Relaxed point defects in Sr4ZrIr2O9 (P321)

Each is one defect in a periodic cell, named by the atoms that it adds and removes. Nearby atoms may have rearranged, and its site needn't be the most stable one. Unless it was free, the lattice is the bulk crystal's, which may come from another functional.

Sr in place of one O atom (Ir12O53Sr25Zr6, charge -2), loosely relaxed in r2SCAN:
96
Lattice="9.6668 0 0 4.8334 8.3717 0 0 0 16.6096" pbc="T T T"
Zr 4.865 8.281 0.103
O 5.666 1.462 0.349
O 3.162 2.629 0.435
O 5.414 4.23 0.434
Ir 9.556 5.494 0.785
O 1.705 0.077 1.294
O 8.583 1.166 1.303
O 3.993 6.799 1.323
Sr 11.377 7.935 1.504
Zr 4.79 2.77 1.849
O 8.526 4.112 1.925
Sr 6.584 5.849 1.949
Sr 10.812 2.682 1.984
O 11.129 5.317 2.13
O 8.994 7.059 2.096
Ir 14.007 8.211 2.79
O 5.985 1.635 3.072
O 5.381 4.212 3.244
O 3.304 2.468 3.326
Ir 9.734 5.855 3.633
Sr 2.686 0 3.97
O 10.101 1.387 3.984
Sr 8.145 2.944 4.065
Sr 3.239 5.367 4.058
O 5.29 6.995 4.199
Sr 11.297 8.221 4.476
Ir 4.972 2.701 4.601
O 10.216 4.266 4.905
O 8.225 6.155 5.023
Ir 9.444 0.117 5.514
O 6.507 3.018 6.027
O 4.012 3.889 6.014
O 11.675 6.425 5.994
O 4.639 1.231 6.066
Sr 1.738 2.526 6.189
Sr 6.192 5.707 6.222
Zr 9.852 5.715 6.34
O 9.123 1.575 6.986
O 4.314 7.119 7.047
O 1.939 0.211 7.074
Sr 6.987 0.361 7.178
Ir 4.986 2.794 7.456
O 10.399 4.215 7.79
O 8.165 5.816 7.844
Sr 12.764 5.382 8.165
O 10.596 7.052 8.197
Zr 0.311 0.121 8.275
Sr 8.007 3.266 8.318
Sr 3.725 0.084 8.46
O 3.353 2.694 8.778
O 5.536 4.327 8.777
O 5.938 1.627 8.937
Ir 9.696 5.59 9.213
O 8.951 1.424 9.689
O 4.148 7.06 9.684
O 1.74 0.091 9.893
Zr 4.882 2.876 10.246
Sr 10.981 2.847 10.355
Sr 6.64 5.916 10.361
Sr 11.472 8.018 10.51
O 8.718 4.275 10.568
O 11.272 5.384 10.608
O 9.066 6.999 10.621
Ir 0.028 0.045 11.049
O 5.834 1.592 11.648
O 3.299 2.547 11.586
O 5.419 4.305 11.658
Ir 9.669 5.533 11.974
Sr 3.042 0.019 12.411
O 8.136 0.009 12.436
Sr 8.131 2.669 12.42
O 5.582 7.048 12.424
O 0.776 1.323 12.5
Sr 3.304 5.676 12.47
Ir 4.813 2.798 12.936
O 8.087 5.804 13.247
O 10.187 4.049 13.297
O 10.672 6.75 13.281
Ir 4.819 8.333 13.861
O 4.177 1.339 14.304
O 6.353 2.955 14.35
O 3.824 4.048 14.322
Sr 6.621 0.283 14.476
Sr 6.064 5.562 14.495
Sr 1.719 2.426 14.572
Zr 9.614 5.525 14.653
O 6.415 8.249 15.132
O 8.932 1.321 15.213
O 13.654 6.965 15.172
Ir 4.754 2.785 15.709
O 7.983 5.68 16.039
O 10.236 4.035 16.08
O 10.567 6.827 16.054
Sr 7.799 2.996 16.523
Sr 12.638 5.188 16.515
Sr 8.375 8.326 16.482

Sr in place of one O atom (Ir12O53Sr25Zr6, charge -4), loosely relaxed in r2SCAN:
96
Lattice="9.6668 0 0 4.8334 8.3717 0 0 0 16.6096" pbc="T T T"
O 5.761 1.638 0.46
O 5.412 4.407 0.557
Ir 9.554 5.778 0.748
O 2.966 1.876 1.179
O 8.802 1.438 1.312
O 13.603 7.079 1.25
Zr 4.683 2.899 1.817
Sr 10.698 3.174 1.991
O 8.593 4.432 2.105
Sr 11.324 8.151 2.068
O 11.093 5.684 2.219
Sr 6.625 5.878 2.164
Ir 9.643 0.017 2.578
O 8.674 7.27 3.043
Sr 2.691 0.806 3.132
O 5.638 1.68 3.213
O 3.174 3.166 3.43
O 5.451 4.264 3.447
Ir 9.553 5.509 3.662
O 10.179 1.328 4.051
Sr 7.952 2.714 4.1
Sr 12.777 5.634 4.141
O 5.57 7.098 4.078
O 12.721 8.328 4.262
Ir 4.784 2.822 4.689
O 10.377 3.959 4.695
O 8.086 5.113 5.061
O 10.517 6.56 5.129
Sr 8.158 7.494 5.382
Ir 14.382 8.329 5.473
Sr 1.916 2.331 5.891
O 4.214 1.275 6.147
O 6.34 2.8 6.103
O 3.906 3.98 6.177
Sr 5.962 5.356 6.228
Sr 6.567 0.171 6.3
Zr 9.778 5.134 6.497
O 13.653 6.916 6.836
O 6.374 8.276 6.839
O 8.736 1.284 6.883
Ir 4.84 2.7 7.546
O 10.749 3.669 7.467
O 8.032 5.728 7.634
O 10.537 6.753 7.742
Zr 14.456 8.333 8.232
Sr 7.855 3.045 8.325
Sr 12.644 5.185 8.303
Sr 8.484 8.341 8.563
O 5.543 4.194 8.831
O 5.804 1.436 8.885
O 3.336 2.582 8.976
Ir 9.537 5.548 9.067
O 1.538 0.014 9.601
O 8.889 1.37 9.679
O 13.671 6.977 9.653
Sr 10.962 2.847 10.298
Zr 4.903 2.81 10.354
O 11.195 5.406 10.415
Sr 6.76 5.945 10.406
O 8.658 4.346 10.516
Sr 11.386 8.024 10.473
O 8.987 7.554 10.852
Ir 4.848 8.346 10.987
O 5.46 4.367 11.627
O 6.02 1.681 11.683
O 3.312 2.729 11.757
Ir 9.659 5.738 11.845
O 0.822 1.286 12.346
Sr 8.301 2.697 12.302
Sr 12.906 5.615 12.37
O 5.61 7.065 12.423
O 13.042 8.341 12.417
Sr 3.1 0.024 12.683
Ir 5.005 2.917 12.995
O 10.302 4.17 12.98
O 8.206 5.964 13.249
O 10.725 6.82 13.211
Ir 0.039 0.027 13.809
O 6.799 3.099 14.043
Sr 1.96 2.551 14.215
O 3.957 4.185 14.298
Sr 6.64 0.424 14.389
O 4.336 1.463 14.381
Sr 6.159 5.534 14.417
Zr 9.769 5.516 14.668
O 8.86 1.404 15.121
O 13.666 7.079 15.108
O 1.608 0.045 15.233
O 10.693 3.988 15.694
Ir 4.789 2.967 15.794
O 8.067 5.708 15.927
O 10.585 6.987 15.975
Sr 3.709 0.076 16.396
Zr 9.595 0.074 16.536
Sr 7.784 3.174 16.462
Sr 12.642 5.385 16.468

Sr in place of one O atom (Ir12O53Sr25Zr6, charge +1, atomic moments summing to 1 μB), loosely relaxed in r2SCAN:
96
Lattice="9.6668 0 0 4.8334 8.3717 0 0 0 16.6096" pbc="T T T"
O 5.83 1.578 0.387
O 3.307 2.694 0.504
O 5.573 4.275 0.519
Ir 9.753 5.673 0.846
Sr 11.732 8.083 1.119
O 1.743 0.134 1.2
O 8.88 1.291 1.297
O 4.256 6.94 1.28
Zr 4.925 2.799 1.907
Sr 10.978 2.613 2.039
Sr 6.635 5.977 2.032
O 8.988 4.371 2.251
O 11.264 5.759 2.332
O 9.022 7.059 2.27
Ir 14.325 8.311 2.796
O 6.058 1.652 3.227
O 3.368 2.613 3.331
O 5.54 4.199 3.329
Ir 9.642 5.683 3.712
Sr 11.58 7.966 3.88
Sr 3.385 5.212 4.033
O 10.221 1.349 4.152
O 5.379 6.978 4.203
Sr 8.135 2.943 4.262
Sr 7.781 8.27 4.426
Ir 4.944 2.725 4.679
O 10.459 4.299 5.037
O 8.034 5.467 4.986
O 9.996 7.136 5.253
Ir 9.272 0.009 5.428
O 4.224 1.374 6.11
O 3.945 3.955 6.077
O 6.398 2.929 6.163
Sr 1.724 2.442 6.295
Sr 6.022 5.603 6.294
Zr 9.583 5.541 6.475
Sr 6.564 0.372 6.813
O 8.879 1.393 6.915
O 13.541 7.057 6.934
O 6.522 8.267 6.968
Ir 4.823 2.775 7.527
O 10.308 4.054 7.859
O 8.013 5.66 7.866
O 10.591 6.803 7.917
Sr 12.696 5.254 8.345
Zr 4.904 8.35 8.265
Sr 7.868 3.097 8.384
Sr 8.405 8.357 8.408
O 5.756 1.477 8.894
O 3.232 2.628 8.857
O 5.479 4.231 8.854
Ir 9.64 5.517 9.179
O 8.876 1.336 9.673
O 4.11 6.951 9.691
O 1.627 0.033 9.767
Zr 4.824 2.794 10.308
Sr 10.935 2.77 10.379
Sr 6.617 5.873 10.369
O 11.224 5.368 10.53
O 9.046 6.988 10.548
Sr 11.454 8.031 10.46
O 8.701 4.277 10.574
Ir 4.84 8.36 11.021
O 5.413 4.274 11.649
O 5.82 1.553 11.704
O 3.271 2.579 11.699
Ir 9.672 5.558 11.943
O 8.157 0.003 12.428
O 0.769 1.314 12.415
Sr 3.312 5.659 12.436
O 5.594 7.046 12.43
Sr 8.158 2.734 12.466
Sr 7.914 8.359 12.468
Ir 4.85 2.829 12.985
O 10.68 6.807 13.207
O 10.252 4.103 13.274
O 8.136 5.826 13.272
Ir 0.023 0.005 13.816
Sr 6.62 0.386 14.312
O 4.243 1.409 14.388
O 6.436 3.024 14.368
O 3.912 4.106 14.367
Sr 1.832 2.509 14.486
Sr 6.137 5.597 14.511
Zr 9.706 5.589 14.63
O 6.542 8.312 15.012
O 8.987 1.435 15.151
O 13.711 7.032 15.174
Ir 4.879 2.865 15.761
O 10.599 6.958 15.98
O 10.434 4.201 16.114
O 8.153 5.703 16.112
Zr 0.189 0.014 16.521
Sr 3.647 0.041 16.492
Sr 3.131 5.216 16.529
Sr 7.978 3.14 16.57

Sr in place of one O atom (Ir12O53Sr25Zr6, charge -1, atomic moments summing to 1 μB), loosely relaxed in r2SCAN:
96
Lattice="9.6668 0 0 4.8334 8.3717 0 0 0 16.6096" pbc="T T T"
Zr 4.864 8.291 0.012
O 5.672 1.468 0.358
O 3.16 2.621 0.445
O 5.406 4.237 0.441
Ir 9.559 5.509 0.783
O 1.628 0.038 1.292
O 8.643 1.153 1.317
O 4.025 6.862 1.351
Sr 11.396 7.951 1.502
Zr 4.796 2.773 1.855
O 8.534 4.121 1.925
Sr 6.581 5.842 1.934
Sr 10.813 2.71 1.97
O 11.142 5.341 2.124
O 8.993 7.077 2.098
Ir 14.048 8.241 2.851
O 6.01 1.652 3.076
O 3.31 2.462 3.328
O 5.384 4.215 3.258
Ir 9.74 5.86 3.626
O 10.116 1.392 3.985
Sr 7.561 8.357 3.951
Sr 8.139 2.986 4.065
Sr 3.224 5.349 4.076
O 5.33 6.992 4.204
Sr 11.24 8.23 4.488
Ir 4.974 2.7 4.606
O 10.246 4.271 4.891
O 8.235 6.134 5.024
Ir 9.496 0.106 5.483
O 6.51 3.003 6.033
O 4.013 3.884 6.019
O 11.683 6.439 5.984
O 4.624 1.218 6.064
Sr 1.751 2.529 6.206
Sr 6.205 5.695 6.242
Zr 9.863 5.708 6.342
O 1.852 0.174 7.044
O 9.135 1.53 6.977
O 4.317 7.149 7.034
Sr 6.993 0.351 7.184
Ir 4.983 2.782 7.459
O 10.402 4.206 7.782
O 8.165 5.809 7.835
Sr 12.767 5.38 8.157
O 10.588 7.048 8.184
Zr 0.294 0.106 8.35
Sr 8.008 3.258 8.31
Sr 3.7 0.067 8.414
O 3.345 2.675 8.773
O 5.533 4.315 8.776
O 5.928 1.611 8.937
Ir 9.694 5.585 9.203
O 8.942 1.428 9.701
O 4.14 7.05 9.689
O 1.747 0.081 9.908
Zr 4.874 2.863 10.249
Sr 10.979 2.859 10.364
Sr 6.654 5.897 10.377
Sr 11.447 8.009 10.517
O 8.72 4.272 10.56
O 11.267 5.384 10.6
O 9.061 6.993 10.605
Ir 0.025 0.039 11.061
O 3.292 2.556 11.596
O 5.819 1.584 11.658
O 5.421 4.294 11.661
Ir 9.665 5.534 11.968
Sr 3.056 0.017 12.409
O 8.132 0.007 12.437
Sr 8.118 2.683 12.42
O 5.573 7.048 12.43
O 0.765 1.318 12.501
Sr 3.29 5.659 12.466
Ir 4.808 2.799 12.944
O 8.084 5.802 13.241
O 10.187 4.057 13.292
O 10.662 6.757 13.272
Ir 4.813 8.334 13.853
O 4.173 1.342 14.316
O 3.822 4.05 14.333
O 6.348 2.957 14.358
Sr 6.591 0.298 14.458
Sr 6.067 5.544 14.479
Sr 1.735 2.447 14.553
Zr 9.613 5.534 14.649
O 6.426 8.265 15.11
O 8.919 1.338 15.197
O 13.657 6.952 15.171
Ir 4.752 2.787 15.717
O 7.982 5.686 16.042
O 10.244 4.049 16.084
O 10.563 6.843 16.055
Sr 7.8 3 16.529
Sr 12.648 5.199 16.537
Sr 8.366 8.336 16.501

Sr in place of one O atom (Ir12O53Sr25Zr6, charge -3, atomic moments summing to 0.9 μB), loosely relaxed in r2SCAN:
96
Lattice="9.6668 0 0 4.8334 8.3717 0 0 0 16.6096" pbc="T T T"
O 5.744 1.629 0.44
O 5.405 4.388 0.545
Ir 9.606 5.709 0.748
O 2.933 1.875 1.15
O 8.757 1.396 1.337
O 13.644 7.046 1.265
Zr 4.669 2.878 1.806
Sr 10.696 3.098 2.089
O 8.617 4.399 2.085
Sr 6.58 5.828 2.14
Sr 11.384 8.152 2.062
O 11.125 5.633 2.207
Ir 4.837 8.371 2.582
O 8.731 7.18 2.768
Sr 2.732 0.74 3.073
O 5.603 1.629 3.201
O 3.174 3.098 3.44
O 5.436 4.227 3.434
Ir 9.569 5.481 3.633
O 10.222 1.315 4.044
Sr 7.946 2.68 4.126
O 5.667 7.107 4.067
Sr 12.778 5.587 4.167
O 12.757 8.3 4.259
Ir 4.788 2.785 4.689
O 10.404 3.979 4.712
O 8.1 5.111 5.038
O 10.489 6.576 5.094
Sr 8.152 7.479 5.304
Ir 14.423 8.307 5.47
Sr 1.933 2.313 5.898
O 6.352 2.782 6.097
O 4.227 1.245 6.151
O 3.922 3.965 6.169
Sr 6.582 0.149 6.297
Sr 5.983 5.342 6.254
Zr 9.792 5.136 6.502
O 4.012 6.905 6.832
O 6.406 8.241 6.842
O 8.755 1.262 6.863
Ir 4.852 2.688 7.543
O 10.742 3.655 7.467
O 8.055 5.716 7.627
O 10.572 6.729 7.734
Zr 14.474 8.331 8.234
Sr 7.866 3.039 8.311
Sr 12.655 5.186 8.309
Sr 8.491 8.329 8.544
O 5.552 4.196 8.817
O 5.808 1.433 8.895
O 3.346 2.584 8.965
Ir 9.554 5.548 9.073
O 1.55 0.044 9.615
O 8.893 1.382 9.668
O 13.688 6.988 9.663
Zr 4.905 2.821 10.347
Sr 10.966 2.843 10.264
O 11.177 5.416 10.45
Sr 6.749 5.962 10.413
O 8.662 4.379 10.538
Sr 11.386 8.041 10.487
O 8.981 7.527 10.859
Ir 0.014 0.002 10.994
O 5.455 4.377 11.632
O 5.996 1.693 11.705
O 3.305 2.734 11.74
Ir 9.646 5.763 11.864
Sr 8.284 2.715 12.292
O 0.8 1.334 12.369
Sr 12.909 5.625 12.367
O 5.592 7.089 12.43
O 13.041 8.37 12.424
Sr 3.06 0.137 12.622
Ir 4.973 2.934 12.999
O 10.293 4.21 13.077
O 10.723 6.889 13.192
O 8.171 6.07 13.255
Ir 0.036 0.051 13.819
O 6.784 3.13 14.047
O 3.901 4.191 14.314
Sr 6.633 0.484 14.382
O 4.281 1.481 14.377
Sr 1.855 2.591 14.383
Sr 6.133 5.551 14.423
Zr 9.722 5.613 14.583
O 8.888 1.439 15.136
O 13.669 7.092 15.116
O 1.602 0.069 15.249
Ir 4.756 2.964 15.788
O 10.486 4.112 15.881
O 8.075 5.732 15.952
O 10.599 6.978 15.981
Sr 3.711 0.072 16.384
Zr 9.595 0.072 16.546
Sr 7.785 3.174 16.46
Sr 12.658 5.402 16.476

Sr in place of one O atom (Ir12O53Sr25Zr6, charge -5, atomic moments summing to 0.6 μB), loosely relaxed in r2SCAN:
96
Lattice="9.6668 0 0 4.8334 8.3717 0 0 0 16.6096" pbc="T T T"
O 5.764 1.626 0.459
O 5.416 4.386 0.554
Ir 9.568 5.772 0.754
O 2.933 1.928 1.127
O 8.836 1.453 1.309
O 13.62 7.075 1.278
Zr 4.668 2.887 1.805
Sr 10.686 3.207 1.995
Sr 11.355 8.17 2.038
O 8.578 4.453 2.112
Sr 6.581 5.906 2.119
O 11.081 5.715 2.25
Ir 9.575 0.039 2.629
Sr 2.609 0.778 3.036
O 8.635 7.27 3.034
O 5.626 1.675 3.202
O 3.155 3.128 3.431
O 5.422 4.256 3.438
Ir 9.528 5.527 3.675
O 10.142 1.341 4.101
Sr 7.929 2.706 4.095
Sr 12.759 5.654 4.144
O 5.51 7.079 4.115
O 12.639 8.329 4.366
Ir 4.769 2.809 4.684
O 10.375 3.985 4.701
O 8.067 5.119 5.076
O 10.471 6.581 5.154
Sr 8.127 7.523 5.346
Ir 14.345 8.331 5.509
Sr 1.908 2.334 5.872
O 6.327 2.808 6.104
O 4.199 1.269 6.163
O 3.895 3.978 6.171
Sr 5.945 5.363 6.218
Sr 6.534 0.178 6.357
Zr 9.758 5.141 6.503
O 6.366 8.272 6.846
O 8.714 1.292 6.913
O 13.632 6.905 6.859
Ir 4.828 2.702 7.544
O 10.75 3.675 7.456
O 8.016 5.725 7.655
O 10.531 6.738 7.77
Zr 14.447 8.33 8.238
Sr 7.841 3.048 8.336
Sr 12.632 5.176 8.306
Sr 8.474 8.332 8.56
O 5.534 4.195 8.827
O 5.794 1.431 8.876
O 3.327 2.575 8.976
Ir 9.53 5.53 9.083
O 1.538 0.016 9.598
O 8.879 1.375 9.681
O 13.657 6.965 9.651
Sr 10.962 2.839 10.304
Zr 4.9 2.81 10.352
O 11.196 5.392 10.418
Sr 6.763 5.945 10.407
O 8.654 4.341 10.539
Sr 11.381 8.018 10.48
O 8.989 7.558 10.853
Ir 4.838 8.337 10.971
O 5.46 4.368 11.611
O 6.039 1.691 11.657
O 3.321 2.732 11.759
Ir 9.668 5.742 11.854
O 0.828 1.288 12.307
Sr 8.319 2.67 12.309
Sr 3.263 5.618 12.373
O 5.611 7.045 12.385
O 13.021 8.315 12.392
Sr 3.1 0.031 12.698
Ir 5.028 2.913 12.985
O 10.308 4.17 12.979
O 10.747 6.825 13.218
O 8.223 5.98 13.259
Ir 0.059 0.028 13.774
O 6.822 3.085 14.033
Sr 1.967 2.544 14.218
O 3.987 4.179 14.29
Sr 6.705 0.411 14.444
O 4.382 1.457 14.366
Sr 6.181 5.547 14.434
Zr 9.8 5.517 14.671
O 1.671 0.087 15.055
O 8.993 1.435 15.102
O 4.093 7.075 15.127
O 10.77 4.027 15.685
Ir 4.813 2.952 15.785
O 8.105 5.65 15.917
O 10.606 6.986 15.987
Sr 3.664 0.048 16.372
Sr 7.816 3.135 16.448
Sr 12.691 5.403 16.462
Zr 0.058 0.038 16.585

Sr in place of one Zr atom (Ir12O54Sr25Zr5, charge -2), loosely relaxed in r2SCAN:
96
Lattice="9.6668 0 0 4.8334 8.3717 0 0 0 16.6096" pbc="T T T"
Sr 0.002 0 0
Sr 3.542 0.005 0.001
Sr 7.897 3.066 0.001
Sr 12.728 5.308 0
O 5.775 1.49 0.553
O 3.234 2.632 0.55
O 5.494 4.259 0.553
Ir 9.665 5.582 0.779
O 1.765 0.075 1.706
O 8.724 1.492 1.704
O 4.011 6.811 1.705
Zr 4.833 2.794 1.975
Sr 10.922 2.765 2.091
Sr 6.605 5.904 2.093
Sr 11.477 8.078 2.093
O 8.702 4.374 2.182
O 11.192 5.351 2.18
O 9.103 7.019 2.18
Ir 0.001 0.001 2.832
O 5.694 1.483 3.382
O 3.267 2.704 3.383
O 5.539 4.194 3.384
Ir 9.666 5.582 3.6
Sr 3.099 0.044 4.024
Sr 8.082 2.66 4.021
Sr 3.324 5.673 4.021
O 8.124 0 4.215
O 0.776 1.336 4.215
O 5.606 7.037 4.215
Ir 4.833 2.793 4.716
O 10.137 4.081 4.94
O 8.129 5.924 4.94
O 10.73 6.745 4.938
Ir 0.002 0.001 5.603
O 4.182 1.372 6.119
O 6.39 2.939 6.118
O 3.926 4.067 6.118
Sr 6.603 0.301 6.208
Sr 1.789 2.507 6.207
Sr 6.106 5.569 6.207
Zr 9.665 5.584 6.31
O 8.879 1.395 6.915
O 13.688 6.993 6.914
O 6.437 8.361 6.915
Ir 4.833 2.793 7.524
O 10.349 4.134 7.756
O 8.069 5.714 7.755
O 10.579 6.901 7.756
Zr 0.001 0.001 8.304
Sr 3.582 0.005 8.306
Sr 7.876 3.101 8.306
Sr 12.707 5.274 8.304
O 5.747 1.478 8.856
O 3.236 2.663 8.856
O 5.519 4.241 8.856
Ir 9.666 5.583 9.087
O 1.603 0.015 9.695
O 8.854 1.38 9.694
O 4.044 6.98 9.694
Zr 4.833 2.795 10.302
Sr 10.94 2.805 10.402
Sr 6.626 5.869 10.403
Sr 11.438 8.078 10.402
O 8.761 4.308 10.493
O 11.223 5.437 10.493
O 9.017 7.006 10.493
Ir 0.001 0.001 11.008
O 5.899 1.634 11.671
O 3.295 2.454 11.673
O 5.306 4.296 11.672
Ir 9.666 5.584 11.895
O 0.773 1.338 12.395
O 5.608 7.038 12.394
O 12.957 8.368 12.394
Sr 8.159 2.702 12.591
Sr 12.914 5.712 12.587
Sr 7.929 8.331 12.59
Ir 4.834 2.793 13.012
O 10.369 4.182 13.229
O 8.1 5.673 13.227
O 10.527 6.893 13.229
Ir 0.001 0.001 13.776
O 4.272 1.356 14.431
O 6.363 3.024 14.429
O 3.871 4 14.431
Sr 6.646 0.297 14.518
Sr 1.77 2.472 14.517
Sr 6.085 5.604 14.516
Zr 9.665 5.584 14.636
O 8.847 1.562 14.906
O 13.554 6.882 14.904
O 6.598 8.306 14.905
Ir 4.835 2.793 15.832
O 10.325 4.117 16.058
O 8.066 5.744 16.058
O 10.605 6.888 16.061

Sr in place of one Zr atom (Ir12O54Sr25Zr5, charge -1, atomic moments summing to 0.9 μB), loosely relaxed in r2SCAN:
96
Lattice="9.6668 0 0 4.8334 8.3717 0 0 0 16.6096" pbc="T T T"
Sr 3.543 0.003 0.002
Sr 9.662 0.002 0.001
Sr 7.895 3.069 0.003
O 5.774 1.49 0.556
O 3.23 2.628 0.55
O 5.49 4.261 0.556
Ir 9.666 5.583 0.772
O 1.746 0.068 1.72
O 8.729 1.481 1.714
O 4.021 6.833 1.729
Zr 4.829 2.793 1.98
Sr 10.921 2.781 2.091
Sr 6.627 5.882 2.104
Sr 11.451 8.078 2.097
O 8.711 4.37 2.177
O 11.197 5.359 2.172
O 9.097 7.017 2.175
Ir 4.831 8.369 2.837
O 5.689 1.482 3.388
O 3.261 2.7 3.389
O 5.538 4.19 3.388
Ir 9.671 5.582 3.595
Sr 3.128 0.036 4.039
Sr 8.062 2.691 4.033
Sr 3.312 5.648 4.041
O 8.137 0.018 4.211
O 0.76 1.315 4.206
O 5.606 7.038 4.213
Ir 4.828 2.792 4.721
O 10.151 4.081 4.93
O 8.131 5.909 4.931
O 10.725 6.754 4.929
Ir 4.834 8.367 5.6
O 4.178 1.372 6.121
O 6.388 2.936 6.119
O 3.926 4.067 6.122
Sr 6.594 0.304 6.215
Sr 1.792 2.511 6.214
Sr 6.114 5.556 6.212
Zr 9.67 5.583 6.307
O 8.884 1.393 6.91
O 13.688 6.999 6.907
O 6.43 8.357 6.91
Ir 4.832 2.792 7.527
O 10.35 4.135 7.754
O 8.072 5.713 7.752
O 10.58 6.901 7.753
Sr 3.581 0.004 8.305
Zr 9.666 0.003 8.305
Sr 7.878 3.1 8.305
Sr 12.709 5.275 8.306
O 5.748 1.477 8.857
O 3.238 2.662 8.859
O 5.519 4.239 8.859
Ir 9.667 5.585 9.084
O 1.597 0.019 9.703
O 8.854 1.376 9.701
O 4.051 6.983 9.7
Zr 4.836 2.791 10.304
Sr 10.945 2.819 10.396
Sr 6.631 5.859 10.399
Sr 11.433 8.076 10.395
O 8.763 4.31 10.49
O 11.223 5.442 10.491
O 9.015 7.008 10.489
Ir 0.007 0.004 11.01
O 5.896 1.622 11.681
O 3.295 2.466 11.682
O 5.319 4.288 11.681
Ir 9.666 5.589 11.89
O 10.427 1.344 12.394
O 5.595 7.047 12.404
O 12.985 8.363 12.405
Sr 8.145 2.737 12.574
Sr 12.901 5.68 12.576
Sr 7.955 8.335 12.569
Ir 4.837 2.787 13.016
O 10.371 4.19 13.224
O 8.098 5.675 13.222
O 10.529 6.898 13.222
Ir 9.67 0.009 13.775
O 4.264 1.355 14.438
O 6.363 3.012 14.436
O 3.878 4.001 14.434
Sr 6.63 0.298 14.521
Sr 1.787 2.499 14.507
Sr 6.088 5.579 14.512
Zr 9.664 5.589 14.631
O 8.855 1.55 14.889
O 13.565 6.89 14.896
O 6.573 8.307 14.882
Ir 4.833 2.792 15.839
O 10.322 4.117 16.054
O 8.063 5.749 16.057
O 10.608 6.889 16.06
Sr 12.726 5.306 16.606

Sr in place of one Ir atom (Ir11O54Sr25Zr6, charge -1), loosely relaxed in r2SCAN:
96
Lattice="9.6668 0 0 4.8334 8.3717 0 0 0 16.6096" pbc="T T T"
O 5.77 1.51 0.475
O 3.256 2.621 0.473
O 5.476 4.239 0.475
Ir 9.667 5.58 0.884
O 1.573 0.185 1.362
O 8.719 1.264 1.36
O 4.211 6.915 1.36
Zr 4.832 2.79 1.932
Sr 10.904 2.795 1.873
Sr 6.641 5.898 1.874
Sr 11.459 8.045 1.875
O 8.653 4.174 2.103
O 11.392 5.407 2.102
O 8.958 7.161 2.102
Ir 4.834 8.369 2.699
O 5.629 1.397 3.299
O 3.228 2.794 3.297
O 5.64 4.177 3.299
Sr 9.67 5.581 3.765
Sr 3.039 0.245 4.015
Sr 7.933 2.506 4.015
Sr 3.529 5.617 4.013
O 10.291 1.411 4.098
O 5.746 7.122 4.099
O 12.962 8.204 4.098
Ir 4.832 2.79 4.64
O 9.124 3.978 5.536
O 11.328 5.907 5.538
O 8.554 6.851 5.535
Ir 4.832 8.37 5.533
O 4.147 1.434 6.036
O 6.35 2.877 6.036
O 4.001 4.061 6.036
Sr 6.529 0.079 6.144
Sr 1.642 2.673 6.145
Sr 6.328 5.619 6.148
Zr 9.669 5.581 6.664
O 1.526 0.269 6.895
O 8.665 1.183 6.896
O 4.304 6.913 6.896
Ir 4.833 2.791 7.456
O 10.383 4.044 8.06
O 7.979 5.724 8.058
O 10.638 6.97 8.062
Sr 3.554 0.026 8.163
Sr 7.865 3.059 8.164
Sr 3.078 5.281 8.162
Zr 4.833 8.37 8.319
O 5.73 1.481 8.808
O 3.249 2.668 8.806
O 5.519 4.222 8.808
Ir 9.667 5.58 9.294
O 1.614 0.04 9.704
O 8.822 1.373 9.705
O 4.062 6.952 9.704
Zr 4.831 2.79 10.229
Sr 10.94 2.805 10.314
Sr 6.629 5.862 10.315
Sr 11.432 8.073 10.313
O 8.714 4.322 10.636
O 11.231 5.384 10.636
O 9.055 7.034 10.635
Ir 4.834 8.369 11.025
O 5.822 1.561 11.635
O 3.273 2.547 11.636
O 5.401 4.261 11.635
Ir 9.667 5.581 12.042
Sr 3.101 0.015 12.413
O 10.42 1.312 12.434
Sr 8.102 2.673 12.411
Sr 3.299 5.678 12.409
O 5.597 7.062 12.434
O 12.986 8.363 12.435
Ir 4.832 2.789 12.953
O 10.139 4.082 13.367
O 8.132 5.919 13.367
O 10.727 6.74 13.367
Ir 4.835 8.369 13.839
O 4.221 1.341 14.359
O 6.394 2.981 14.358
O 3.884 4.044 14.359
Sr 6.609 0.313 14.501
Sr 1.801 2.491 14.499
Sr 6.09 5.561 14.501
Zr 9.666 5.581 14.734
O 8.894 1.397 15.169
O 13.678 6.999 15.168
O 6.433 8.342 15.169
Ir 4.833 2.79 15.752
O 10.344 4.099 16.166
O 8.046 5.731 16.166
O 10.611 6.907 16.167
Sr 3.587 0.021 16.576
Sr 7.856 3.092 16.575
Sr 3.056 5.255 16.575
Zr 4.835 8.369 16.552
